Relaxed crystal structures

K2HoF5 (Pnma), relaxed in r2SCAN0:
{"group": "Pnma", "cell": {"a": 10.682, "b": 7.157, "c": 6.53}, "sites": [["K", "8d", 0.1709, 0.0028, 0.0358], ["Ho", "4c", 0.0028, 0.25, 0.5648], ["F", "4c", 0.0127, 0.25, 0.8951], ["F", "4c", 0.1671, 0.25, 0.3714], ["F", "4c", 0.3076, 0.25, 0.8399], ["F", "8d", 0.0753, 0.535, 0.6474]]}

HoLuF6 (Fm-3m), relaxed in r2SCAN0:
{"group": "Fm-3m", "cell": {"a": 8.561}, "sites": [["Ho", "4a", 0, 0, 0], ["Lu", "4b", 0.5, 0.5, 0.5], ["F", "24e", 0.2512, 0, 0]]}

NaHoF4 (P4/nbm), relaxed in r2SCAN0:
{"group": "P4/nbm", "origin": 2, "cell": {"a": 5.294, "c": 5.464}, "sites": [["Na", "2c", 0.75, 0.25, 0], ["Ho", "2b", 0.25, 0.25, 0.5], ["F", "8m", 0.0289, 0.9711, 0.2743]]}

NaHoF4 (I41/a), relaxed in r2SCAN0:
{"group": "I4_1/a", "origin": 2, "cell": {"a": 5.353, "c": 10.574}, "sites": [["Na", "4a", 0, 0.25, 0.125], ["Ho", "4b", 0, 0.25, 0.625], ["F", "16f", 0.231, 0.5063, 0.5038]]}

HoTaF8 (Cccm), relaxed in r2SCAN:
{"group": "Cccm", "cell": {"a": 7.172, "b": 12.819, "c": 7.217}, "sites": [["Ho", "4a", 0, 0, 0.25], ["Ta", "4e", 0.25, 0.25, 0], ["F", "8l", 0.0077, 0.304, 0], ["F", "8l", 0.154, 0.9564, 0], ["F", "16m", 0.1763, 0.1492, 0.1837]]}

NaHoF4 (P-1), relaxed in r2SCAN0:
{"group": "P-1", "cell": {"a": 5.449, "b": 5.57, "c": 5.484, "alpha": 89.84, "beta": 99.15, "gamma": 89.59}, "sites": [["Ho", "2i", 0.2835, 0.046, 0.2096], ["Na", "2i", 0.2648, 0.4746, 0.6993], ["F", "2i", 0.0979, 0.3482, 0.3139], ["F", "2i", 0.078, 0.1271, 0.8285], ["F", "2i", 0.4356, 0.7831, 0.4938], ["F", "2i", 0.4535, 0.7652, 0.991]]}

NaHoF4 (I4/mcm), relaxed in r2SCAN0:
{"group": "I4/mcm", "cell": {"a": 5.293, "c": 10.923}, "sites": [["Ho", "4a", 0, 0, 0.25], ["Na", "4d", 0, 0.5, 0], ["F", "16l", 0.2242, 0.7242, 0.1368]]}

Li3Ho4F15 (Pmma), relaxed in r2SCAN:
{"group": "Pmma", "cell": {"a": 7.303, "b": 15.403, "c": 5.077}, "sites": [["Ho", "4g", 0, 0.1398, 0], ["Ho", "4g", 0, 0.3795, 0], ["Li", "4k", 0.25, 0.2522, 0.4984], ["Li", "2f", 0.25, 0.5, 0.4979], ["F", "2a", 0, 0, 0], ["F", "8l", 0.0606, 0.2592, 0.2379], ["F", "4j", 0.9341, 0.5, 0.2356], ["F", "4k", 0.25, 0.1121, 0.2307], ["F", "4k", 0.25, 0.1582, 0.7499], ["F", "4k", 0.25, 0.4107, 0.2372], ["F", "4k", 0.25, 0.3453, 0.7652]]}

HoSnF7 (P21), relaxed in r2SCAN0:
{"group": "P2_1", "cell": {"a": 5.908, "b": 5.635, "c": 8.05, "beta": 102.81}, "sites": [["Ho", "2a", 0.3443, 0.25, 0.3116], ["Sn", "2a", 0.187, 0.2581, 0.7743], ["F", "2a", 0.1344, 0.2609, 0.5267], ["F", "2a", 0.2311, 0.2523, 0.0209], ["F", "2a", 0.4009, 0.5282, 0.7936], ["F", "2a", 0.4372, 0.0262, 0.7936], ["F", "2a", 0.9395, 0.4906, 0.7658], ["F", "2a", 0.946, 0.0135, 0.757], ["F", "2a", 0.5398, 0.4541, 0.5186]]}

HoGeF7 (P21/c), relaxed in r2SCAN0:
{"group": "P2_1/c", "cell": {"a": 8.541, "b": 5.275, "c": 11.44, "beta": 118.11}, "sites": [["Ho", "4e", 0.1892, 0.2394, 0.2637], ["Ge", "4e", 0.2746, 0.7426, 0.0426], ["F", "4e", 0.0393, 0.738, 0.9515], ["F", "4e", 0.0348, 0.6043, 0.7261], ["F", "4e", 0.2609, 0.5509, 0.1669], ["F", "4e", 0.2713, 0.0165, 0.1323], ["F", "4e", 0.283, 0.04, 0.4591], ["F", "4e", 0.2917, 0.5635, 0.4221], ["F", "4e", 0.4901, 0.2312, 0.3634]]}

NaHoF4 (C2/m), relaxed in r2SCAN0:
{"group": "C2/m", "cell": {"a": 12.38, "b": 3.787, "c": 6.719, "beta": 101.16}, "sites": [["Ho", "4i", 0.8827, 0, 0.136], ["Na", "4i", 0.6346, 0, 0.3914], ["F", "4i", 0.0665, 0, 0.1678], ["F", "4i", 0.8189, 0, 0.4089], ["F", "4i", 0.6916, 0, 0.033], ["F", "4i", 0.4458, 0, 0.2903]]}

NaHoF4 (C2), relaxed in r2SCAN:
{"group": "C2", "cell": {"a": 6.617, "b": 11.322, "c": 6.606, "beta": 109.22}, "sites": [["Na", "2a", 0, -0.0043, 0], ["Ho", "2a", 0, 0.3369, 0], ["Ho", "2a", 0, 0.668, 0], ["Ho", "2b", 0, 0.1591, 0.5], ["Na", "2b", 0, 0.5, 0.5], ["Na", "2b", 0, 0.8413, 0.5], ["F", "4c", 0.1265, 0.0103, 0.3781], ["F", "4c", 0.105, 0.3211, 0.3541], ["F", "4c", 0.1386, 0.6757, 0.3556], ["F", "4c", 0.1314, 0.1666, 0.8821], ["F", "4c", 0.1092, 0.5021, 0.8808], ["F", "4c", 0.1433, 0.8271, 0.8949]]}

Na2HoF5 (C222), relaxed in r2SCAN:
{"group": "C222", "cell": {"a": 5.278, "b": 16.212, "c": 5.278}, "sites": [["Na", "4g", 0, 0.3287, 0], ["Na", "4h", 0, 0.1672, 0.5], ["Ho", "2a", 0, 0, 0], ["Ho", "2c", 0.5, 0, 0.5], ["F", "4k", 0.25, 0.25, 0.7476], ["F", "8l", 0.225, 0.0719, 0.725], ["F", "8l", 0.2276, 0.4174, 0.2274]]}

Na9Ho8F33 (P1), relaxed in r2SCAN:
{"group": "P1", "cell": {"a": 5.42, "b": 6.593, "c": 20.602, "alpha": 86.06, "beta": 88.76, "gamma": 64.32}, "sites": [["Na", "1a", 0, 0, 0], ["Na", "1a", 0.6863, 0.6376, 0.052], ["Ho", "1a", 0.3144, 0.1969, 0.1302], ["Ho", "1a", 0.036, 0.7945, 0.1819], ["Na", "1a", 0.7248, 0.4202, 0.2351], ["Na", "1a", 0.4958, 0.9281, 0.3075], ["Ho", "1a", 0.1952, 0.5491, 0.3595], ["Ho", "1a", 0.9051, 0.1455, 0.4172], ["Na", "1a", 0.6029, 0.7506, 0.4772], ["Na", "1a", 0.3262, 0.3086, 0.5388], ["Ho", "1a", 0.0289, 0.9066, 0.5938], ["Ho", "1a", 0.7356, 0.4973, 0.652], ["Na", "1a", 0.4343, 0.092, 0.7121], ["Na", "1a", 0.1411, 0.6714, 0.77], ["Ho", "1a", 0.8449, 0.2618, 0.8276], ["Ho", "1a", 0.5554, 0.849, 0.8878], ["Na", "1a", 0.2384, 0.4547, 0.9397], ["F", "1a", 0.1288, 0.2976, 0.0371], ["F", "1a", 0.7425, 1.0017, 0.0941], ["F", "1a", 0.2977, 0.8761, 0.1075], ["F", "1a", 0.4143, 0.4679, 0.1576], ["F", "1a", -0.0731, 0.5351, 0.1447], ["F", "1a", 0.057, 0.1176, 0.2002], ["F", "1a", 0.6121, 0.0201, 0.2116], ["F", "1a", 0.9204, 0.6267, 0.2709], ["F", "1a", 0.3195, 0.7128, 0.2667], ["F", "1a", 0.6203, 0.3145, 0.3303], ["F", "1a", 0.1644, 0.2289, 0.3426], ["F", "1a", 0.2938, 0.8187, 0.3959], ["F", "1a", 0.8177, 0.8743, 0.3783], ["F", "1a", -0.0606, 0.4662, 0.4336], ["F", "1a", 0.4787, 0.3877, 0.4443], ["F", "1a", 0.7625, -0.005, 0.5042], ["F", "1a", 0.1809, 0.0586, 0.5044], ["F", "1a", 0.4369, 0.643, 0.5653], ["F", "1a", 0.9573, 0.6016, 0.5718], ["F", "1a", 0.1214, 0.1848, 0.6276], ["F", "1a", 0.6488, 0.2187, 0.6158], ["F", "1a", 0.8021, 0.8054, 0.6722], ["F", "1a", 0.323, 0.7623, 0.6783], ["F", "1a", 0.5768, 0.3567, 0.7376], ["F", "1a", 0.0101, 0.4012, 0.7386], ["F", "1a", 0.2507, 0.9925, 0.8006], ["F", "1a", 0.7642, 0.9642, 0.8063], ["F", "1a", 0.9342, 0.5439, 0.8577], ["F", "1a", 0.4636, 0.5719, 0.8496], ["F", "1a", 0.6286, 0.1633, 0.9101], ["F", "1a", 0.1469, 0.1271, 0.9121], ["F", "1a", 0.4008, 0.7041, 0.971], ["F", "1a", 0.8523, 0.757, 0.9675]]}

NaHoF4 (C2/c), relaxed in r2SCAN0:
{"group": "I2/a", "cell": {"a": 5.41, "b": 10.552, "c": 5.452, "beta": 95.31}, "sites": [["Na", "4e", 0.25, 0.0987, 0], ["Ho", "4e", 0.25, 0.6281, 0], ["F", "8f", 0.0169, 0.0239, 0.2811], ["F", "8f", 0.5378, 0.2198, 0.1749]]}

Na14Ho13F53 (P1), relaxed in r2SCAN0:
{"group": "P1", "cell": {"a": 5.374, "b": 6.528, "c": 32.266, "alpha": 86.9, "beta": 89.4, "gamma": 65.39}, "sites": [["Ho", "1a", 0, 0, 0], ["Na", "1a", 0.6608, 0.6224, 0.0359], ["Na", "1a", 0.318, 0.2275, 0.075], ["Ho", "1a", 0.0312, 0.8329, 0.1123], ["Ho", "1a", 0.7277, 0.424, 0.1491], ["Na", "1a", 0.4286, 1.0183, 0.1868], ["Na", "1a", 0.1294, 0.6063, 0.2245], ["Ho", "1a", 0.8293, 0.198, 0.2606], ["Ho", "1a", 0.5325, 0.7893, 0.2978], ["Na", "1a", 0.2359, 0.3792, 0.335], ["Na", "1a", -0.0626, 0.9734, 0.372], ["Ho", "1a", 0.6405, 0.5635, 0.409], ["Ho", "1a", 0.3441, 0.1546, 0.4461], ["Na", "1a", 0.0474, 0.7445, 0.4832], ["Na", "1a", 0.749, 0.3392, 0.5201], ["Ho", "1a", 0.4526, 0.9291, 0.5573], ["Ho", "1a", 0.1567, 0.52, 0.5944], ["Na", "1a", 0.8614, 0.1084, 0.6316], ["Na", "1a", 0.5622, 0.7068, 0.6682], ["Ho", "1a", 0.2677, 0.2953, 0.7056], ["Ho", "1a", -0.0263, 0.885, 0.743], ["Na", "1a", 0.6859, 0.4678, 0.781], ["Na", "1a", 0.3827, 0.0814, 0.8159], ["Ho", "1a", 0.097, 0.6632, 0.8544], ["Ho", "1a", 0.8077, 0.2514, 0.8921], ["Na", "1a", 0.5497, 0.8058, 0.933], ["Na", "1a", 0.2091, 0.4469, 0.9645], ["F", "1a", 0.0312, 0.3058, 0.0179], ["F", "1a", 0.7518, 1.012, 0.0563], ["F", "1a", 0.2609, 0.8985, 0.0589], ["F", "1a", 0.4084, 0.508, 0.099], ["F", "1a", -0.1228, 0.5804, 0.0943], ["F", "1a", 0.0971, 0.1461, 0.1259], ["F", "1a", 0.6634, 0.1077, 0.1371], ["F", "1a", 0.8786, 0.6819, 0.1664], ["F", "1a", 0.3517, 0.7359, 0.1614], ["F", "1a", 0.5346, 0.3405, 0.2058], ["F", "1a", 0.0183, 0.2829, 0.2042], ["F", "1a", 0.218, 0.8924, 0.2467], ["F", "1a", 0.701, 0.9272, 0.2436], ["F", "1a", -0.0956, 0.5033, 0.2751], ["F", "1a", 0.457, 0.4835, 0.2834], ["F", "1a", 0.6603, 0.0609, 0.3146], ["F", "1a", 0.1444, 0.0935, 0.3117], ["F", "1a", 0.3462, 0.6986, 0.3544], ["F", "1a", 0.8265, 0.6541, 0.3523], ["F", "1a", 0.0293, 0.2602, 0.3948], ["F", "1a", 0.5146, 0.2905, 0.3921], ["F", "1a", 0.7165, 0.8678, 0.4235], ["F", "1a", 0.2675, 0.8504, 0.4314], ["F", "1a", 0.4702, 0.4277, 0.4629], ["F", "1a", -0.0446, 0.4581, 0.4601], ["F", "1a", 0.1579, 0.0647, 0.5028], ["F", "1a", 0.6386, 0.0189, 0.5004], ["F", "1a", 0.8405, 0.6247, 0.5432], ["F", "1a", 0.3245, 0.6575, 0.5404], ["F", "1a", 0.5273, 0.2344, 0.5711], ["F", "1a", 0.0802, 0.2151, 0.5803], ["F", "1a", 0.2849, 0.7915, 0.6113], ["F", "1a", 0.7683, 0.8254, 0.6082], ["F", "1a", -0.0298, 0.4355, 0.6516], ["F", "1a", 0.454, 0.379, 0.6482], ["F", "1a", 0.6542, 0.987, 0.6922], ["F", "1a", 0.1337, 1.0278, 0.6887], ["F", "1a", 0.3384, 0.603, 0.7177], ["F", "1a", 0.898, 0.5786, 0.7305], ["F", "1a", 0.1065, 0.153, 0.7601], ["F", "1a", 0.5855, 0.1951, 0.7561], ["F", "1a", 0.7897, 0.8132, 0.8018], ["F", "1a", 0.2789, 0.7335, 0.7955], ["F", "1a", 0.4857, 0.3479, 0.8416], ["F", "1a", -0.042, 0.3996, 0.8373], ["F", "1a", 0.1594, 0.9738, 0.8631], ["F", "1a", 0.7357, 0.9432, 0.8839], ["F", "1a", 0.9418, 0.5166, 0.909], ["F", "1a", 0.418, 0.5624, 0.9038], ["F", "1a", 0.6534, 0.2058, 0.9564], ["F", "1a", 0.1484, 0.097, 0.9411], ["F", "1a", 0.35, 0.6981, 0.9878], ["F", "1a", 0.8324, 0.7673, 0.9856]]}
